Relaxed structures: Rh3La on amorphous SiO2

The learned potential PET-MAD made the oxide and the electrode by melting and quenching. DFT then relaxed the atoms toward forces of 0.1 eV/Å.

A periodic stack of oxide and electrode (La16O68Rh46Si34), relaxed in r2SCAN:
164
Lattice="10.5 0 0 0 10.5 0 0 0 25.0369" pbc="T T T"
O 7.825 3.738 0.45
Si 5.519 5.929 0.435
O 4.352 0.133 0.593
O 1.882 5.63 0.739
Si 2.723 7.031 0.658
O 6.893 0.385 0.76
Si 3.049 1.087 0.901
O 10.053 6.641 1.039
O 4.254 6.723 0.976
Si 9.709 8.226 1.035
O 8.083 8.292 1.134
O 10.283 3.927 1.198
O 1.856 0.085 1.315
Si 0.466 5.39 1.492
O 6.661 5.984 1.593
Si 8.807 3.397 1.686
O 2.262 8.005 1.852
O 8.669 1.806 2.101
O 3.161 2.187 2.098
Si 7.209 1.02 2.225
Si 7.296 7.34 2.183
O 10.471 9.049 2.229
Si 1.577 9.377 2.349
O 6.22 2.251 2.58
O 8.362 4.331 2.934
O 6.072 8.108 2.896
O 0.641 5.408 3.094
O 4.563 4.135 3.319
O 8.476 7.105 3.278
Si 3.373 2.968 3.504
O 6.984 10.454 3.467
O 2.208 9.823 3.782
Si 5.677 3.031 3.887
Si 6.206 9.145 4.122
O 1.972 3.412 4.185
O 4.419 2.127 4.517
Si 8.328 4.314 4.547
Si 0.827 4.561 4.451
O 6.929 3.477 4.844
O 4.72 9.287 4.769
O 9.877 3.855 4.918
Si 8.533 7.29 4.87
O 7.321 8.417 5.204
Si 3.056 9.44 5.151
O 8.097 5.747 5.352
O 1.289 5.62 5.538
O 9.981 7.591 5.511
O 2.317 8.02 5.621
Si 1.027 7.099 6.263
O 2.992 10.41 6.419
Rh 7.495 1.213 7.543
La 10.224 1.641 7.91
La 7.235 9.387 7.898
La 8.963 5.809 8.058
La 3.082 8.662 8.337
La 3.492 1.751 8.414
Rh 1.073 6.813 8.503
La 5.378 4.865 8.944
Rh 8.006 3.304 9.017
Rh 0.391 4.231 8.984
Rh 5.864 1.751 9.498
Rh 10.175 8.686 9.524
Rh 2.795 5.167 9.845
Rh 6.316 7.533 9.789
Rh 0.696 0.479 9.851
Rh 5.056 9.823 10.079
Rh 7.783 5.507 10.568
Rh 3.939 7.25 10.65
Rh 1.638 2.991 10.77
Rh 1.895 8.793 10.868
La 8.184 0.551 11.042
Rh 8.521 7.93 10.986
Rh 4.248 3.169 11.109
Rh 9.523 3.35 11.13
Rh 2.924 0.772 11.156
Rh 6.839 3.292 11.535
La 0.31 5.996 11.647
Rh 5.401 1.082 12.086
Rh 0.401 1.375 12.365
Rh 6.565 9.015 12.416
Rh 3.999 9.333 12.414
Rh 2.715 4.61 12.51
La 5.652 6.155 12.675
Rh 8.348 4.877 13.091
Rh 2.826 7.218 13.183
La 0.505 9.245 13.211
Rh 8.573 2.27 13.352
Rh 8.494 7.557 13.505
Rh 0.34 3.642 13.709
La 2.933 1.79 13.863
Rh 6.229 2.641 14.034
Rh 8.175 10.22 14.175
Rh 5.541 0.188 14.645
Rh 4.482 4.51 14.581
Rh 1.975 5.398 14.852
Rh 9.986 6.04 14.897
Rh 3.45 9.212 14.889
Rh 6.523 8.236 14.973
Rh 10.245 1.296 15.065
Rh 8.847 3.8 15.498
Rh 4.299 6.884 15.615
Rh 1.401 7.736 15.634
Rh 4.615 2.467 16.027
Rh 1.433 10.361 15.995
La 6.832 5.337 16.146
La 9.177 8.557 16.339
La 7.209 1.248 16.66
Rh 3.718 0.309 16.847
La 1.038 3.442 16.937
Rh 3.228 4.549 16.914
Rh 5.436 9.058 17.19
La 3.088 7.576 17.952
O 6.205 1.617 18.689
O 8.332 2.786 19.528
Si 5.615 9.333 19.496
O 0.677 2.885 19.712
Si 6.754 2.386 19.933
O 4.996 7.791 19.922
O 3.339 3.376 20.044
O 5.955 3.789 20.235
Si 9.651 2.932 20.408
O 0.4 6.637 20.378
O 4.733 10.344 20.631
O 6.906 9.458 20.692
Si 1.954 3.04 20.792
Si 4.533 4.084 20.919
O 4.238 5.667 21.019
O 9.543 4.401 21.125
O 6.701 1.547 21.347
Si 5.115 7.001 21.313
O 9.735 1.678 21.399
Si 0.293 5.362 21.469
Si 6.058 0.057 21.587
O 1.556 4.376 21.633
O 6.611 6.516 21.74
Si 0.595 7.663 21.676
O 2.117 8.144 21.655
O 2.17 1.809 21.799
O 10.157 8.928 21.971
O 4.376 3.507 22.441
O 4.503 7.937 22.5
O 0.298 6.413 22.724
Si 3.065 8.529 22.92
Si 9.645 1.432 22.982
O 6.816 3.73 23.083
O 2.899 10.125 23.118
Si 2.109 1.032 23.219
Si 7.347 6.703 23.173
O 8.028 8.137 23.203
O 5.863 10.36 23.24
O 8.65 0.19 23.274
Si 9.227 9.169 23.296
O 0.54 0.87 23.538
O 9.293 2.884 23.598
O 8.438 5.547 23.579
Si 5.357 3.465 23.716
Si 8.156 3.986 23.922
O 6.173 6.741 24.26
O 2.568 7.773 24.264
O 2.681 1.819 24.523
O 5.403 2.076 24.459
O 10.089 8.883 24.641
Si 5.666 0.527 24.72
O 5.013 4.517 24.894

A periodic stack of oxide and electrode (La16O68Rh46Si34), relaxed in r2SCAN:
164
Lattice="10.5 0 0 0 10.5 0 0 0 26.7199" pbc="T T T"
O 6.074 8.032 0.087
O 4.495 5.868 0.37
Si 2.535 8.995 0.435
O 6.335 0.105 0.804
Si 4.262 4.315 0.762
O 5.75 3.663 0.858
O 8.434 4.418 0.851
Si 9.851 5.207 1.025
Si 5.022 7.249 1.032
O 3.735 8.218 1.203
O 0.608 4.255 1.401
O 1.83 9.929 1.532
Si 7.188 3.71 1.63
O 7.649 2.177 1.869
O 1.77 2.027 2.123
O 3.285 4.216 2.059
Si 6.958 0.739 2.151
O 9.619 6.306 2.195
Si 1.781 3.629 2.328
O 5.802 6.906 2.411
Si 1.541 0.524 2.67
O 8.037 10.153 2.67
O 6.873 4.517 3.004
O 0.006 0.323 3.104
O 5.832 1.013 3.278
Si 6.443 5.976 3.582
Si 9.407 6.815 3.711
Si 9.292 9.943 3.661
O 9.694 8.399 3.782
O 1.461 4.012 3.861
O 2.487 0.295 3.959
O 7.846 6.599 4.168
O 9.621 2.509 4.736
O 5.32 5.823 4.722
O 0 6.095 4.667
Si 5.663 1.021 4.895
Si 1.227 5.097 5.044
O 8.86 10.488 5.14
O 4.241 1.76 5.271
O 2.619 5.852 5.329
Si 2.855 0.875 5.425
O 5.538 9.994 5.375
O 7.001 1.802 5.53
Si 8.598 1.522 5.592
Si 4.163 6.234 5.809
O 1.534 1.687 5.988
Si 0.199 2.623 6.001
O 4.167 7.851 6.008
O 0.677 4.14 6.272
O 3.145 10.179 6.473
Si 4.658 9.34 6.66
O 9.503 1.884 6.982
O 4.47 5.522 7.205
La 7.491 7.749 8.03
Rh 5.708 9.463 8.65
La 5.707 3.899 8.76
La 3.347 7.107 8.808
La 1.525 10.192 8.86
Rh 10.432 8.342 9.281
Rh 5.351 1.672 9.357
La 8.423 0.965 9.564
Rh 9.021 6.119 9.588
Rh 3.608 10.221 10.144
Rh 1.224 6.169 10.202
Rh 6.491 5.785 10.406
La 2.298 3.296 10.712
Rh 7.864 8.438 10.708
Rh 8.707 4.055 10.836
Rh 5.146 8.044 10.883
Rh 3.822 5.721 10.973
Rh 6.205 10.406 11.217
Rh 10.089 9.903 11.304
Rh 6.955 2.44 11.633
Rh 10.081 2.023 11.711
Rh 9.942 7.204 11.705
Rh 1.916 0.741 11.91
Rh 4.409 1.713 11.882
Rh 0.26 4.683 12.212
Rh 5.231 4.236 12.399
La 1.988 7.993 12.54
Rh 4.181 9.737 12.72
Rh 8.217 0.436 12.854
La 7.615 6.012 12.97
Rh 4.759 6.996 13.243
Rh 2.846 4.913 13.316
Rh 6.645 8.919 13.441
Rh 9.194 8.633 13.584
Rh 0.172 0.299 13.725
Rh 1.425 2.774 13.684
Rh 5.941 0.927 13.967
Rh 4.054 2.664 14.2
La 8.819 3.017 14.226
Rh 2.596 0.386 14.512
Rh 0.697 5.362 14.722
Rh 5.162 4.977 14.895
Rh 0.838 8.531 15.117
Rh 4.46 9.008 15.102
Rh 9.133 6.853 15.328
Rh 6.46 7.263 15.509
Rh 6.166 2.711 15.843
La 3.195 6.726 15.946
Rh 0.351 1.646 16.045
La 8.201 10.062 16.169
Rh 4.538 0.765 16.256
Rh 7.375 4.986 16.267
La 2.598 3.257 16.428
Rh 8.529 2.564 16.998
Rh 0.464 6.621 17.099
La 1.51 10.102 17.209
Rh 5.896 9.201 17.254
Rh 5.039 4.555 17.554
Rh 8.122 7.255 17.747
La 9.957 4.548 17.777
O 9.749 9.898 18.218
La 5.961 1.843 18.407
La 5.828 6.647 18.715
Si 9.844 9.868 19.791
Si 8.898 7.139 19.898
O 0.675 0.412 20.156
O 10.408 3.098 20.185
O 9.682 5.671 20.401
O 9.943 8.359 20.423
O 8.623 0.065 20.664
Si 0.582 1.805 20.992
O 7.609 7.141 21.083
Si 9.734 4.265 21.159
O 8.257 3.702 21.451
O 1.914 2.523 21.633
O 5.713 3.347 21.979
O 2.675 7.727 22.053
O 5.439 8.321 22.118
Si 8.797 0.521 22.208
O 10.118 1.465 22.27
O 2.606 5.104 22.428
Si 6.696 7.286 22.393
Si 7.248 2.962 22.452
O 0.141 4.285 22.506
O 7.493 1.395 22.603
Si 1.678 3.78 22.673
O 5.914 5.901 22.707
Si 3.987 8.356 22.846
Si 2.541 6.533 23.208
Si 5.697 4.422 23.251
O 8.956 9.847 23.267
O 3.652 9.839 23.381
O 7.526 7.721 23.715
O 7.11 3.808 23.857
O 3.856 7.169 24.008
O 2.01 3.251 24.164
O 4.463 4.201 24.227
O 1.344 6.446 24.284
Si 8.584 8.754 24.381
O 3.993 1.596 24.673
O 9.942 8.057 24.844
Si 4.039 10.498 24.809
Si 3.46 3.095 24.861
O 5.539 10.015 25.12
Si 0.522 7.095 25.529
O 7.968 9.449 25.71
O 3.068 9.976 25.983
Si 6.483 9.523 26.329
O 3.383 3.492 26.406
O 10.25 5.951 26.367
O 1.499 7.928 26.517

A periodic stack of oxide and electrode (La16O68Rh46Si34), relaxed in r2SCAN:
164
Lattice="10.5 0 0 0 10.5 0 0 0 27.5605" pbc="T T T"
O 5.542 9.265 0.048
Si 3.47 1.487 0.09
O 4.872 2.112 0.673
Si 9.228 8.011 1.034
O 7.789 8.733 1.262
O 2.777 0.884 1.415
Si 6.274 9.27 1.472
O 9.51 6.555 1.74
O 10.306 8.949 1.756
O 6.039 0.276 2.157
Si 5.329 1.755 2.191
O 5.586 8.091 2.341
O 0.652 0.706 2.554
Si 2.193 1.21 2.934
O 1.503 6.189 2.915
O 6.005 3.048 2.97
Si 10.374 6.034 3.028
Si 10.261 9.976 2.97
O 3.986 2 3.238
O 10.132 4.455 3.254
O 3.718 4.638 3.427
O 8.737 10.401 3.403
O 1.568 2.623 3.57
Si 5.272 7.58 3.816
Si 4.674 3.428 3.933
Si 2.755 5.87 3.909
O 3.716 7.171 3.925
O 2.718 0.055 4.025
Si 0.127 3.177 4.125
O 9.284 2.272 4.228
O 9.834 6.869 4.323
O 0.395 9.335 4.319
O 6.181 6.354 4.435
Si 8.535 0.914 4.665
O 5.629 8.829 4.79
O 6.955 1.036 5.031
O 2.164 5.607 5.403
O 4.924 3.525 5.504
Si 3.026 10.396 5.591
O 0.488 3.562 5.656
Si 0.173 9.81 5.84
O 9.388 0.302 5.937
Si 9.646 7.063 5.919
O 4.236 0.96 5.952
Si 6.658 6.318 6
O 8.059 7.103 6.23
Si 5.877 0.973 6.261
O 3.602 9.019 6.292
O 1.561 0.03 6.364
Si 1.097 4.851 6.407
Si 5.219 8.775 6.368
O 10.314 8.412 6.595
O 6.746 4.866 6.659
O 10.31 5.83 6.686
O 5.592 7.272 6.888
O 6.044 10.016 7.025
Si 5.516 3.759 7.201
O 6.222 2.172 7.266
O 1.684 4.555 7.837
La 3.093 6.193 8.968
La 3.255 1.06 9.089
Rh 4.898 4.127 9.369
La 7.01 6.165 9.55
La 0.042 4.054 9.749
La 7.053 0.936 10.071
La 0.147 9.237 10.079
Rh 4.021 9.656 10.123
Rh 0.12 1.123 10.513
Rh 2.464 2.853 10.611
Rh 7.461 3.449 10.67
Rh 6.684 9.245 10.871
Rh 0.656 6.114 11.039
Rh 4.832 7.208 11.014
Rh 8.916 7.881 11.257
Rh 4.873 2.538 11.523
Rh 3.145 5.199 11.593
Rh 2.46 8.032 11.799
Rh 5.807 4.972 11.972
Rh 9.286 2.385 12.49
La 1.996 0.527 12.596
Rh 1.06 3.664 12.675
Rh 4.746 9.131 12.737
Rh 6.856 7.36 12.815
La 8.984 5.278 12.957
Rh 0.161 8.007 13.119
Rh 6.833 2.851 13.169
Rh 5.032 0.888 13.449
Rh 4.423 6.62 13.564
Rh 1.787 6.168 13.676
La 8.013 10.449 13.743
La 3.642 3.827 14.137
Rh 0.465 1.822 14.604
Rh 6.447 5.306 14.637
Rh 8.589 7.692 14.875
Rh 5.9 8.149 15.041
Rh 8.56 2.929 15.094
Rh 0.48 4.451 15.096
La 2.851 8.835 15.095
Rh 10.466 9.661 15.11
Rh 3.2 1.349 15.311
Rh 5.901 2.319 15.458
Rh 0.429 7.146 15.737
Rh 5.357 10.496 16.023
Rh 8.887 5.517 16.142
Rh 4.168 6.183 16.518
Rh 9.59 0.954 16.677
Rh 7.725 9.355 16.714
Rh 1.711 2.886 16.805
Rh 6.961 4.002 16.94
Rh 4.181 3.576 16.957
Rh 6.69 6.619 16.959
Rh 9.669 3.376 17.393
Rh 4.964 8.512 17.429
Rh 2.384 7.947 17.611
La 1.265 5.537 17.933
Rh 0.071 9.193 17.865
La 2.065 0.683 18.019
La 7.297 1.274 18.194
Rh 8.426 5.276 18.771
La 5.235 5.221 18.911
La 8.423 7.67 18.906
Si 0.194 9.567 20.145
O 7.414 0.606 20.428
O 0.611 0.662 20.668
O 6.763 8.552 20.944
O 9.269 9.258 21.046
O 1.346 8.812 21.126
Si 7.776 9.886 21.339
O 5.236 6.34 21.556
O 2.675 6.596 21.564
O 4.096 8.74 21.557
Si 5.519 7.976 21.807
Si 2.567 8.201 21.908
O 1.307 2.765 22.028
Si 0.741 1.241 22.165
O 3.486 4.247 22.261
Si 3.871 5.815 22.341
O 7.523 10.094 22.944
Si 2.108 3.755 23.018
O 9.927 1.103 23.179
O 1.652 0.386 23.276
O 5.941 8.091 23.363
O 1.21 5.055 23.453
O 2.404 8.262 23.539
O 4.019 6.268 23.888
Si 6.901 9.165 24.105
Si 0.381 0.394 24.351
O 2.487 3.002 24.399
Si 3.142 7.392 24.695
O 10.114 6.677 24.866
O 8.062 8.362 24.891
Si 0.853 5.62 24.954
O 10.434 9.454 24.959
O 5.965 9.994 25.143
Si 9.569 8.126 25.415
O 0.636 1.487 25.545
O 2.073 6.522 25.551
Si 1.549 2.835 25.722
O 3.975 8.335 25.698
O 0.696 4.243 25.849
Si 4.81 9.622 26.223
O 3.803 0.364 26.522
O 2.521 2.622 26.995
O 9.542 7.971 27.021
